Relaxed surfaces of SnSiO3 (P2/c)

Miller indices refer to the conventional cell with roughly a = 11.5 Å, b = 7.0 Å, c = 13.0 Å, beta = 121.3°. A slab's termination, or an adsorbate's site, needn't be the most stable one. Unless it was free, the lattice is the bulk crystal's, which may come from another functional.

A (100) slab (72 O, 24 Si and 24 Sn atoms), relaxed in PBEsol with the first 66 atoms held:
120
Lattice="6.9544 0 0 0 12.9669 0 0 0 33.8317" pbc="T T F"
Si 2.574 4.708 11.64
Si 4.38 11.192 11.64
O 1.906 6.16 12.028
O 5.048 12.643 12.028
Si 4.38 1.129 12.416
Si 2.574 7.612 12.416
Sn 0.9 1.18 12.754
Sn 6.054 7.663 12.754
O 5.597 2.025 13.019
O 1.357 8.508 13.019
O 3.097 4.067 13.067
O 3.858 10.551 13.067
O 3.137 0.974 13.454
O 3.818 7.457 13.454
O 0.944 2.849 14.151
O 6.011 9.333 14.151
O 0.546 0.043 14.451
Si 2.25 3.782 14.451
O 6.408 6.526 14.451
Si 4.705 10.265 14.451
Sn 5.714 3.245 14.767
Sn 1.241 9.728 14.767
O 1.769 5.216 15.073
O 5.186 11.7 15.073
O 3.267 3.043 15.487
Si 0.641 6.34 15.51
O 3.687 9.526 15.487
Si 6.313 12.823 15.51
Sn 3.206 0.897 15.679
O 5.416 1.229 15.737
Sn 3.749 7.38 15.679
O 1.538 7.712 15.737
O 0 5.837 16.916
O 0 12.32 16.916
O 5.416 3.961 18.095
O 1.538 10.445 18.095
Sn 3.206 4.293 18.153
Sn 3.749 10.777 18.153
O 3.267 2.147 18.344
Si 6.313 5.334 18.321
O 3.687 8.631 18.344
Si 0.641 11.817 18.321
O 5.186 6.457 18.758
O 1.769 12.941 18.758
Sn 5.714 1.945 19.065
Sn 1.241 8.428 19.065
Si 2.25 1.408 19.381
O 0.546 5.147 19.381
Si 4.705 7.891 19.381
O 6.408 11.631 19.381
O 0.944 2.341 19.68
O 6.011 8.824 19.68
O 3.137 4.216 20.377
O 3.818 10.7 20.377
O 3.097 1.123 20.765
O 5.597 3.165 20.813
O 3.858 7.606 20.765
O 1.357 9.649 20.813
Sn 0.9 4.01 21.077
Sn 6.054 10.493 21.077
Si 4.38 4.061 21.416
Si 2.574 10.545 21.416
O 5.048 5.513 21.804
O 1.906 11.997 21.804
Si 2.574 0.482 22.192
Si 4.38 6.965 22.192
O 0.147 6.955 7.547
O 5.291 10.984 8.083
O 1.512 4.464 8.23
Sn 3.177 11.107 8.171
Sn 3.758 4.747 8.409
O 3.196 9.064 8.469
O 3.712 2.589 8.575
Si 0.809 5.917 8.598
Sn 5.976 8.141 8.909
O 2.163 6.703 9.19
O 5.237 0.355 9.267
Sn 1.253 2.489 9.28
Si 5.944 11.813 9.292
O 0.583 11.93 9.483
Si 4.724 1.877 9.63
Si 2.351 8.291 9.586
O 6.569 5.801 9.726
O 6.013 2.873 9.896
O 0.893 8.998 9.892
O 3.84 4.801 10.609
O 5.598 10.715 10.643
O 3.112 11.268 10.604
O 3.831 1.758 11.015
O 1.373 3.792 11.016
O 3.166 8.271 11.033
Sn 1.069 10.869 11.224
Sn 6.08 4.535 11.322
Sn 6.08 0.655 22.51
Sn 1.069 7.287 22.608
O 1.373 1.398 22.816
O 3.831 3.432 22.816
O 3.166 9.885 22.799
O 3.84 0.389 23.222
O 3.112 6.889 23.228
O 5.598 7.442 23.189
O 6.013 2.317 23.936
O 0.893 9.158 23.94
O 6.569 12.356 24.105
Si 4.724 3.313 24.201
Si 2.351 9.866 24.245
O 0.583 6.226 24.349
Si 5.944 6.344 24.54
Sn 1.253 2.701 24.552
O 5.237 4.835 24.565
O 2.163 11.454 24.642
Sn 5.976 10.016 24.923
Si 0.809 12.24 25.234
O 3.712 2.601 25.256
Sn 3.758 0.443 25.423
O 3.196 9.093 25.363
O 1.512 0.726 25.601
Sn 3.177 7.05 25.661
O 5.291 7.173 25.749
O 0.147 11.202 26.285

A (100) slab (108 O, 36 Si and 36 Sn atoms), relaxed in PBEsol with the first 62 atoms held:
180
Lattice="6.9544 0 0 0 12.9669 0 0 0 43.6076" pbc="T T F"
O 0 5.837 16.916
O 0 12.32 16.916
O 5.416 3.961 18.095
O 1.538 10.445 18.095
Sn 3.206 4.293 18.153
Sn 3.749 10.777 18.153
O 3.267 2.147 18.344
Si 6.313 5.334 18.321
O 3.687 8.631 18.344
Si 0.641 11.817 18.321
O 5.186 6.457 18.758
O 1.769 12.941 18.758
Sn 5.714 1.945 19.065
Sn 1.241 8.428 19.065
Si 2.25 1.408 19.381
O 0.546 5.147 19.381
Si 4.705 7.891 19.381
O 6.408 11.631 19.381
O 0.944 2.341 19.68
O 6.011 8.824 19.68
O 3.137 4.216 20.377
O 3.818 10.7 20.377
O 3.097 1.123 20.765
O 5.597 3.165 20.813
O 3.858 7.606 20.765
O 1.357 9.649 20.813
Sn 0.9 4.01 21.077
Sn 6.054 10.493 21.077
Si 4.38 4.061 21.416
Si 2.574 10.545 21.416
O 5.048 5.513 21.804
O 1.906 11.997 21.804
Si 2.574 0.482 22.192
Si 4.38 6.965 22.192
Sn 6.054 0.533 22.53
Sn 0.9 7.017 22.53
O 1.357 1.378 22.795
O 3.858 3.421 22.843
O 5.597 7.862 22.795
O 3.097 9.904 22.843
O 3.818 0.327 23.23
O 3.137 6.81 23.23
O 6.011 2.202 23.927
O 0.944 8.686 23.927
Si 4.705 3.135 24.227
O 0.546 5.879 24.227
Si 2.25 9.619 24.227
O 6.408 12.363 24.227
Sn 1.241 2.598 24.543
Sn 5.714 9.082 24.543
O 5.186 4.57 24.849
O 1.769 11.053 24.849
O 3.687 2.396 25.263
Si 6.313 5.693 25.286
O 3.267 8.879 25.263
Si 0.641 12.176 25.286
Sn 3.749 0.25 25.455
O 1.538 0.582 25.513
Sn 3.206 6.733 25.455
O 5.416 7.065 25.513
O 0 5.19 26.692
O 0 11.673 26.692
O 0.194 7.014 7.533
O 5.274 11.236 7.96
Sn 3.177 11.183 8.081
O 1.58 4.541 8.203
Sn 3.828 4.838 8.434
O 3.303 9.162 8.509
O 3.685 2.687 8.65
Si 0.889 5.991 8.575
Sn 6.044 8.142 8.951
O 2.254 6.779 9.138
Sn 1.306 2.556 9.211
Si 5.966 11.991 9.192
O 5.274 0.523 9.321
O 0.615 12.024 9.368
Si 2.439 8.357 9.591
Si 4.729 2.014 9.709
O 6.673 5.904 9.737
O 6.023 3.009 9.907
O 0.966 9.052 9.866
O 5.593 10.993 10.544
O 3.076 11.44 10.546
O 3.925 4.854 10.626
O 1.446 3.814 10.969
O 3.236 8.278 11.037
O 3.832 1.896 11.093
Sn 1.049 10.954 11.129
Sn 6.181 4.611 11.339
Si 4.357 11.387 11.543
Si 2.65 4.698 11.63
O 1.993 6.154 12.026
O 4.896 12.773 12.208
Si 2.686 7.592 12.425
Si 4.293 1.28 12.537
Sn 0.844 1.219 12.787
Sn 6.166 7.65 12.761
O 4.144 10.419 12.85
O 5.541 2.133 13.132
O 3.112 4.054 13.081
O 1.481 8.471 13.077
O 3.027 1.113 13.543
O 3.931 7.377 13.456
O 0.917 2.916 14.166
O 6.116 9.279 14.197
O 6.479 6.496 14.443
Si 4.804 10.232 14.354
O 0.527 0.084 14.473
Si 2.258 3.798 14.466
Sn 1.331 9.721 14.798
Sn 5.72 3.275 14.902
O 5.205 11.668 15.024
O 1.838 5.248 15.104
O 3.707 9.507 15.324
O 3.246 3.065 15.541
Si 0.69 6.351 15.533
Si 6.288 12.812 15.515
Sn 3.813 7.363 15.643
Sn 3.158 0.927 15.749
O 5.371 1.198 15.776
O 1.58 7.722 15.784
O 1.58 3.305 27.823
O 5.371 9.829 27.832
Sn 3.158 10.1 27.859
Sn 3.813 3.664 27.965
Si 0.69 4.676 28.074
O 3.246 7.962 28.067
Si 6.288 11.181 28.093
O 3.707 1.519 28.283
O 1.838 5.779 28.504
O 5.205 12.325 28.583
Sn 5.72 7.752 28.706
Sn 1.331 1.306 28.809
Si 2.258 7.228 29.142
O 0.527 10.942 29.134
O 6.479 4.53 29.164
Si 4.804 0.795 29.253
O 6.116 1.748 29.41
O 0.917 8.111 29.441
O 3.027 9.913 30.065
O 3.931 3.65 30.152
O 1.481 2.555 30.53
O 3.112 6.972 30.526
O 5.541 8.893 30.476
O 4.144 0.607 30.757
Sn 6.166 3.376 30.846
Sn 0.844 9.808 30.821
Si 4.293 9.747 31.07
Si 2.686 3.434 31.182
O 4.896 11.22 31.399
O 1.993 4.873 31.582
Si 2.65 6.329 31.978
Si 4.357 12.607 32.064
Sn 6.181 6.415 32.269
Sn 1.049 0.072 32.478
O 3.832 9.13 32.514
O 3.236 2.748 32.57
O 1.446 7.213 32.638
O 3.925 6.172 32.981
O 5.593 0.033 33.064
O 3.076 12.554 33.061
O 0.966 1.974 33.741
O 6.023 8.018 33.7
O 6.673 5.123 33.871
Si 4.729 9.012 33.899
Si 2.439 2.67 34.017
O 0.615 11.97 34.24
O 5.274 10.504 34.287
Sn 1.306 8.471 34.397
Si 5.966 12.003 34.415
O 2.254 4.247 34.47
Sn 6.044 2.885 34.657
Si 0.889 5.036 35.032
O 3.685 8.34 34.958
O 3.303 1.864 35.099
Sn 3.828 6.189 35.174
O 1.58 6.486 35.404
Sn 3.177 12.811 35.527
O 5.274 12.758 35.647
O 0.194 4.013 36.074

A (11-1) slab (72 O, 24 Si and 24 Sn atoms), relaxed in PBEsol with the first 41 atoms held:
120
Lattice="12.0999 0 0 -4.4588 12.5744 0 0 0 26.8933" pbc="T T F"
Si 4.601 3.015 11.248
O 7.572 5.867 11.237
O -2.061 12.13 11.5
O 7.377 0.865 11.604
O 0.492 4.389 11.557
Sn -0.02 12.259 11.84
Si 7.418 2.438 12.021
O 8.114 8.684 11.999
O 3.328 3.589 12.088
O -0.902 7.574 12.24
O 10.042 0.167 12.285
O 5.888 2.996 12.278
O 1.763 6.676 12.619
Sn 3.612 11.696 12.622
Si 2.389 8.207 12.679
Sn 1.909 2.205 12.934
Sn 8.259 6.899 13.237
O 8.348 2.72 13.326
O 3.821 8.21 13.447
O 1.423 9.258 13.406
Sn 7.85 10.461 13.442
Sn -0.209 5.959 13.452
O 6.218 7.162 13.487
O 3.751 1.126 13.567
Sn -0.618 9.522 13.657
Sn 10.191 1.641 13.959
Si 5.253 8.214 14.214
Sn 4.029 4.725 14.271
O 5.878 9.745 14.275
O 6.212 0.85 14.616
O 2.058 3.679 14.608
O 8.543 8.846 14.654
O 8.772 0.257 14.805
Si 4.682 1.408 14.872
O -0.473 7.736 14.894
Sn 7.661 4.162 15.054
O 4.723 2.981 15.289
O 7.149 12.032 15.336
O 9.702 4.29 15.393
Si 7.499 0.831 15.645
O 0.069 10.554 15.656
Sn -2.531 10.439 7.668
O -0.571 10.003 7.807
O 6.404 3.002 7.919
Sn 7.973 6.669 7.94
Sn 9.644 2.897 8.234
O 6.068 5.793 8.444
Sn 4.061 0.837 8.542
Si 5.97 4.215 8.767
O 1.948 9.658 8.795
O -2.359 12.293 8.823
O 8.666 4.909 8.95
Si 0.419 10.154 9.09
O -0.804 3.578 9.19
O 4.49 8.72 9.21
Sn 7.635 0.284 9.436
O 7.32 8.056 9.449
O 0.48 11.759 9.488
O 9.692 0.962 9.635
Si 3.226 9.485 9.835
O 0.187 6.747 9.893
O -3.305 10.237 9.893
O 4.959 4.063 10.016
O -2.279 7.824 9.975
O 3.611 11.023 10.345
Si -3.052 11.869 10.282
Sn 5.413 7.204 10.364
Si 8.489 8.666 10.433
O -0.209 9.373 10.387
O 7.574 12.532 10.439
O 4.313 1.555 10.55
Si 8.544 4.79 10.608
Sn 1.867 5.752 10.623
Si -0.736 7.813 10.638
O 7.943 3.227 10.659
Si -0.792 3.782 10.801
Si 10.708 0.786 10.922
O 2.692 8.596 11.105
O 10.033 4.72 11.265
O 11.114 2.279 11.44
O 1.066 1.528 15.349
O -2.382 11.639 15.649
O 4.949 7.793 15.759
Si 1.412 3.015 15.974
Si 0.827 0.045 16.066
O 4.08 0.643 16.176
O 7.821 2.299 16.287
Si 8.437 8.579 16.275
O 0.053 3.816 16.352
O 4.057 5.369 16.45
O 7.849 7.035 16.402
Sn 5.808 10.652 16.384
Si -0.874 11.626 16.351
Si -0.751 7.751 16.529
Si -1.396 4.513 16.628
Sn 2.212 9.22 16.845
O 2.521 12.36 16.756
O -2.138 8.546 16.882
O -1.118 6.137 16.979
Si 4.437 6.9 17.048
O 7.503 9.655 16.998
O 7.066 4.626 17.13
O 2.433 2.872 17.239
Sn 4.551 3.583 17.457
O 0.436 8.261 17.463
O 0.77 0.338 17.651
Si 7.231 6.163 17.662
O 3.218 7.603 17.772
O 5.73 6.699 18.041
O -1.064 11.595 17.989
O 10.089 4.019 18.071
Si 2.569 12.292 18.402
Sn 8.117 2.68 18.502
O 2.276 10.647 18.646
Sn 2.42 0.94 18.666
O 8.35 0.573 18.784
O 8.224 6.27 18.936
O 5.695 0.312 19.158
Sn -1.929 5.872 19.224
Sn 0.357 11.043 19.597

A (10-2) slab (72 O, 24 Si and 24 Sn atoms), relaxed in PBEsol with the first 44 atoms held:
120
Lattice="6.9544 0 0 0 19.5945 0 0 0 27.0765" pbc="T T F"
O 3.137 3.989 11.692
O 3.818 13.786 11.692
Sn 3.206 1.764 11.762
Si 4.38 5.035 11.778
Sn 3.749 11.561 11.762
Si 2.574 14.833 11.778
Sn 0.9 4.701 11.852
Sn 6.054 14.498 11.852
O 5.416 1.728 12.097
O 1.538 11.525 12.097
O 3.858 6.501 12.323
O 3.097 16.299 12.323
Si 4.705 7.901 12.517
Si 2.25 17.699 12.517
O 5.597 4.493 12.712
O 1.357 14.29 12.712
Sn 1.241 8.252 13.031
Sn 5.714 18.05 13.031
O 3.687 8.984 13.186
O 3.267 18.781 13.186
O 6.011 7.664 13.467
O 0.944 17.461 13.467
O 0.944 3.417 13.609
O 6.011 13.215 13.609
O 3.267 2.097 13.891
O 3.687 11.894 13.891
Sn 5.714 2.829 14.045
Sn 1.241 12.626 14.045
O 1.357 6.589 14.364
O 5.597 16.386 14.364
Si 2.25 3.18 14.56
Si 4.705 12.977 14.56
O 3.097 4.58 14.753
O 3.858 14.377 14.753
O 1.538 9.353 14.979
O 5.416 19.15 14.979
Sn 6.054 6.38 15.225
Sn 0.9 16.177 15.225
Si 2.574 6.046 15.298
Sn 3.749 9.317 15.315
Si 4.38 15.843 15.298
Sn 3.206 19.115 15.315
O 3.818 7.092 15.384
O 3.137 16.89 15.384
Sn 4.447 7.927 7.234
Sn 2.507 17.725 7.234
O 3.644 1.552 7.433
O 3.31 11.349 7.433
O 6.439 2.053 7.457
O 0.516 11.85 7.457
Si 4.943 2.349 7.994
O 4.521 3.984 7.962
O 5.806 6.361 7.976
Si 2.011 12.146 7.994
O 2.434 13.781 7.962
O 1.148 16.159 7.976
Sn 1.615 1.864 8.22
Sn 5.34 11.661 8.22
O 3.322 6.437 8.421
O 3.632 16.234 8.421
O 5.393 9.289 8.563
O 1.562 19.086 8.563
Si 4.613 5.426 8.671
Si 2.341 15.223 8.671
Sn 0.908 6.083 8.905
Sn 6.047 15.88 8.905
O 4.997 2.074 9.663
O 0.578 7.926 9.652
O 1.958 11.872 9.663
O 6.376 17.724 9.652
Si 6.276 8.909 9.904
Si 0.678 18.706 9.904
O 4.999 5.271 10.267
O 1.956 15.069 10.267
O 0.13 0.54 10.441
O 6.825 10.337 10.441
Si 6.242 1.905 10.695
O 0.399 3.077 10.712
Si 0.712 11.703 10.695
O 6.556 12.875 10.712
O 5.241 8.357 11.048
O 1.713 18.154 11.048
O 1.713 2.724 16.028
O 5.241 12.521 16.028
O 6.556 8.004 16.365
Si 0.712 9.176 16.381
O 0.399 17.801 16.365
Si 6.242 18.973 16.381
O 0.13 0.744 16.636
O 6.825 10.541 16.636
O 1.956 5.81 16.81
O 4.999 15.607 16.81
Si 0.678 2.172 17.172
Si 6.276 11.969 17.172
O 6.376 3.155 17.424
O 1.958 9.007 17.414
O 0.578 12.952 17.424
O 4.997 18.804 17.414
Sn 6.047 4.999 18.171
Sn 0.908 14.796 18.171
Si 2.341 5.655 18.406
Si 4.613 15.453 18.406
O 1.562 1.793 18.513
O 5.393 11.59 18.513
O 3.632 4.644 18.655
O 3.322 14.442 18.655
Sn 5.34 9.217 18.857
Sn 1.615 19.014 18.857
O 1.148 4.72 19.1
O 2.434 7.097 19.115
Si 2.011 8.733 19.082
O 5.806 14.517 19.1
O 4.521 16.895 19.115
Si 4.943 18.53 19.082
O 0.516 9.028 19.619
O 3.31 9.529 19.643
O 6.439 18.826 19.619
O 3.644 19.327 19.643
Sn 2.507 3.154 19.842
Sn 4.447 12.951 19.842

A (11-2) slab (108 O, 36 Si and 36 Sn atoms), relaxed in PBEsol:
180
Lattice="13.3416 0 0 0.4188 13.9497 0 0 0 28.4752" pbc="T T F"
O 10.571 4.025 7.18
Sn 0.577 8.435 7.333
Sn 6.04 1.683 7.426
Sn 11.443 5.941 7.547
O 5.848 3.68 7.71
Sn 2.457 0.636 7.793
Sn 4.488 7.226 7.919
O 3.107 5.727 7.979
O 11.54 11.917 7.969
O 2.516 8.876 8.076
Sn 12.703 13.576 8.171
O 10.05 9.767 8.333
O 9.822 6.975 8.369
O 1.106 4.088 8.612
O 0.638 6.746 8.606
O 4.185 1.513 8.708
O 12.239 2.45 8.745
Si 10.934 3.496 8.654
O 12.727 9.549 8.722
Si 11.461 10.511 8.734
Si 1.767 5.591 8.87
Si 9.533 8.377 9.047
O 7.373 1.373 9.153
O 1.155 1.473 9.218
Si 5.972 4.272 9.199
O 9.761 2.577 9.341
O 7.91 8.387 9.328
O 5.459 12.595 9.285
O 2.801 13.124 9.288
Si 0.333 2.902 9.411
O 11.459 4.828 9.444
O 5.901 5.896 9.368
Si 2.901 9.166 9.634
O 3.684 10.605 9.702
O 7.487 3.93 9.774
Si 4.025 12.178 9.867
Si 8.276 2.501 9.965
O 4.043 7.987 9.961
Sn 7.368 13.175 10.072
O 4.901 3.535 10.24
O 12.747 13.18 10.176
Si 4.298 2.011 10.274
O 2.123 5.736 10.477
Sn 7.756 6.502 10.493
Sn 6.694 9.807 10.5
O 11.14 10.987 10.484
O 10.245 8.509 10.568
O 1.691 9.088 10.692
O 5.385 0.979 10.971
O 0.248 3.194 11.029
O 2.948 1.89 11.148
Si 11.595 12.577 11.142
Sn 1.441 0.283 11.177
Sn 0.501 7.424 11.221
O 10.243 13.43 11.2
Si 10.108 9.896 11.4
Sn 3.889 6.353 11.471
O 8.602 10.465 11.451
O 3.861 12.519 11.486
O 8.402 2.324 11.591
O 6.742 8.066 11.818
Sn 11.843 4.265 12.105
O 7.23 0.008 12.327
O 6.205 11.564 12.284
Sn 1.935 3.575 12.466
Si 5.844 0.838 12.562
O 2.313 7.251 12.649
O 12.24 12.23 12.59
Sn 9.21 0.68 12.839
Si 4.835 12.278 12.791
O 13.255 9.021 12.855
O 10.705 9.81 12.895
Sn 7.333 3.885 12.988
Sn 1.508 10.542 12.954
O 5.833 2.302 13.24
O 0.236 4.895 13.28
O 5.171 13.819 13.314
O 1.039 1.9 13.398
Si 7.143 8.076 13.422
O 8.62 7.37 13.495
O 11.277 7.348 13.583
Sn 7.93 11.409 13.582
Si 11.861 8.879 13.652
O 11.824 2.73 13.793
O 3.984 11.477 13.906
O 9.926 5.077 13.984
O 7.07 9.555 14.055
O 12.553 0.177 14.238
Si 9.915 6.679 14.237
O 6.092 7.152 14.238
Si 2.268 7.624 14.238
Si 12.491 12.571 14.198
Si 13.034 1.732 14.278
O 5.113 4.749 14.42
O 2.257 9.226 14.491
O 8.199 2.826 14.569
O 0.359 11.573 14.682
Si 0.322 5.424 14.823
Sn 4.253 2.894 14.893
O 0.906 6.955 14.892
O 3.563 6.933 14.98
Si 5.04 6.228 15.053
O 11.145 12.404 15.077
O 7.012 0.484 15.161
O 11.947 9.409 15.195
O 6.35 12.001 15.235
Sn 10.676 3.761 15.522
Sn 4.85 10.418 15.487
O 1.478 4.493 15.58
O 12.269 5.282 15.62
Sn 2.973 13.623 15.636
Si 7.348 2.025 15.684
O 9.87 7.052 15.827
O 13.284 2.074 15.885
Si 6.34 13.466 15.914
Sn 10.248 10.728 16.009
O 4.534 0.346 16.148
O 5.978 2.739 16.191
Sn 0.34 10.038 16.37
O 5.441 6.237 16.657
O 3.781 11.979 16.884
O 8.323 1.784 16.989
O 3.581 3.838 17.024
Sn 8.294 7.95 17.004
Si 2.075 4.407 17.076
Sn 10.323 0.07 17.298
O 1.94 0.873 17.275
Si 0.588 1.727 17.333
Sn 11.682 6.879 17.254
O 9.235 12.414 17.327
O 11.935 11.109 17.447
O 6.798 13.325 17.504
O 10.493 5.215 17.783
O 1.938 5.794 17.907
O 1.043 3.316 17.991
Sn 5.49 4.497 17.975
Sn 4.427 7.802 17.982
O 10.06 8.567 17.998
O 7.282 10.768 18.235
Si 7.885 12.293 18.201
O 12.778 1.123 18.299
Sn 4.815 1.128 18.404
O 8.14 6.316 18.514
Si 3.907 11.802 18.51
Si 8.158 2.125 18.608
O 4.696 10.374 18.701
O 8.499 3.698 18.773
Si 9.282 5.137 18.841
O 0.724 9.476 19.032
O 4.273 5.917 19.147
O 6.282 8.407 19.107
Si 11.85 11.402 19.064
O 2.422 11.726 19.134
O 9.382 1.179 19.187
O 6.724 1.708 19.19
Si 6.212 10.031 19.276
O 11.029 12.831 19.257
O 4.81 12.93 19.322
Si 2.651 5.926 19.428
Si 10.416 8.712 19.605
Si 0.722 3.792 19.741
O 13.286 11.853 19.73
O 12.798 4.754 19.753
Si 1.249 10.807 19.821
O 7.998 12.79 19.767
O 11.545 7.557 19.869
O 11.077 10.215 19.863
O 2.134 4.536 20.142
O 2.361 7.328 20.106
Sn 12.822 0.727 20.304
O 9.667 5.427 20.399
O 0.643 2.386 20.507
O 9.076 8.576 20.496
Sn 7.695 7.078 20.556
Sn 9.726 13.668 20.682
O 6.335 10.623 20.765
Sn 0.74 8.362 20.928
Sn 6.144 12.62 21.049
Sn 11.606 5.868 21.143
O 1.612 10.279 21.295
